Relaxed point defects in RbSnBr3 (Pnma)

Each is one defect in a periodic cell, named by the atoms that it adds and removes. Nearby atoms may have rearranged, and its site needn't be the most stable one. Unless it was free, the lattice is the bulk crystal's, which may come from another functional.

One interstitial H atom (Br36HRb12Sn12, charge +1), loosely relaxed in r2SCAN:
61
Lattice="-8.3114 0 7.8189 0 -11.3994 7.8189 8.3114 11.3994 7.8189" pbc="T T T"
Br -1.657 0.532 2.372
Rb 0.601 2.847 3.757
Rb -0.615 -2.87 4.173
Br 1.689 -0.52 5.394
Br -2.49 -0.407 6.246
Br -2.488 -5.272 6.322
Br -0.126 -8.607 7.139
Br -0.02 2.895 7.228
Rb -4.728 -2.804 7.484
Sn 0.018 -5.741 7.834
Sn -0.012 -0.047 7.788
Rb -3.507 2.87 7.953
Br 0.08 -2.875 8.398
Rb 4.582 2.869 8.514
Br 2.498 -6.252 9.4
Br 2.454 0.321 9.377
Br -5.811 0.621 9.386
Br 2.428 5.395 9.378
Br -1.655 -6.244 10.186
Br -1.653 0.452 10.168
Br -1.674 5.207 10.172
Br 6.622 5.228 10.224
Br 4.343 -2.896 10.949
Br -4.032 -2.816 10.904
Br 4.313 8.564 11.117
Rb 0.659 2.844 11.207
Sn -4.204 -5.746 11.658
Sn -4.128 -0.142 11.692
Rb -0.607 -2.935 11.831
Sn 4.145 -0.029 11.779
Sn 4.141 5.754 11.768
Br 3.96 2.816 12.309
Br -4.308 -8.516 12.371
Br -3.9 2.842 12.829
Br -6.653 -5.247 13.218
Br 1.689 -5.185 13.242
Br 1.62 -0.585 13.259
Br 1.643 6.292 13.275
H -2.267 2.855 13.541
Br -2.51 -5.27 14.049
Br -2.466 -0.803 14.06
Br 5.838 -0.46 14.146
Br -2.456 6.516 14.089
Br -0.834 2.868 14.316
Rb -4.82 -2.965 15.396
Rb 3.516 -2.764 15.516
Sn -0.032 -5.684 15.578
Sn -0.08 -0.09 15.58
Sn -0.046 5.824 15.624
Sn -8.283 -11.361 15.654
Rb 4.786 2.827 15.789
Br 0.116 -2.74 16.329
Br 0.239 8.46 16.401
Br 2.447 0.529 17.115
Br 2.435 5.081 17.118
Br -1.702 0.5 18.04
Rb 0.595 2.842 19.371
Sn 4.136 0.038 19.488
Sn -4.098 -5.574 19.554
Rb -0.579 -2.742 19.736
Br 1.676 -0.441 21.062

One interstitial H atom (Br36HRb12Sn12, charge -1), loosely relaxed in r2SCAN:
61
Lattice="-8.3114 0 7.8189 0 -11.3994 7.8189 8.3114 11.3994 7.8189" pbc="T T T"
Br -1.669 0.471 2.545
Sn 4.143 5.709 3.937
Sn -4.159 -0.051 4.092
Rb -0.674 -2.646 4.331
Br 1.868 -0.473 5.27
Br -1.089 2.931 6.026
Br -2.563 -5.077 6.369
Br -2.716 -0.537 6.389
Br -0.136 -8.622 7.299
Rb -4.897 -2.88 7.685
Sn 0.164 1.085 7.841
Sn -0.058 -5.445 7.893
Rb -3.893 2.921 7.92
Sn 0.159 4.816 7.86
Sn 8.26 11.316 7.876
Rb 4.957 2.798 8.03
H 0.6 2.914 8.403
Br 0.014 -2.768 8.514
Br 2.469 -5.988 9.283
Br -5.828 0.394 9.259
Br 2.631 0.612 9.422
Br 2.676 5.134 9.354
Br -1.562 1.028 9.962
Br -1.484 4.931 10.051
Br 6.646 5.115 10.313
Br -1.724 -6.121 10.388
Rb 0.719 -8.509 11.006
Br -3.95 -2.852 11.029
Br 4.305 -2.848 11.049
Br 4.339 8.472 11.075
Sn -4.166 -0.01 11.743
Rb 0.822 2.886 11.725
Sn 4.214 -0.015 11.849
Sn 4.238 5.678 11.813
Sn -4.161 -5.616 11.911
Rb -0.627 -3.023 12.047
Br -4.539 -8.583 12.327
Br -4.489 2.836 12.537
Br 4.165 2.803 12.669
Br 1.851 -5.213 13.125
Br -6.791 -5.046 13.312
Br 1.544 -0.594 13.263
Br 1.607 6.225 13.268
Br -2.588 -0.504 14.062
Br -2.555 6.185 14.076
Br -2.744 -5.057 14.184
Br 5.755 -0.692 14.21
Br -0.021 2.857 15.055
Rb 3.464 -2.999 15.512
Rb -4.93 -2.674 15.505
Sn 0.059 -0.218 15.672
Sn 0.061 5.668 15.684
Rb 4.787 2.811 16.109
Br 0.102 -2.943 16.205
Br 0.136 8.515 16.575
Br 2.449 0.309 17.074
Br 2.444 5.211 17.102
Br -1.694 0.39 18.187
Rb 0.488 2.762 19.454
Rb -0.633 -2.938 19.625
Br 1.535 -0.623 21.095
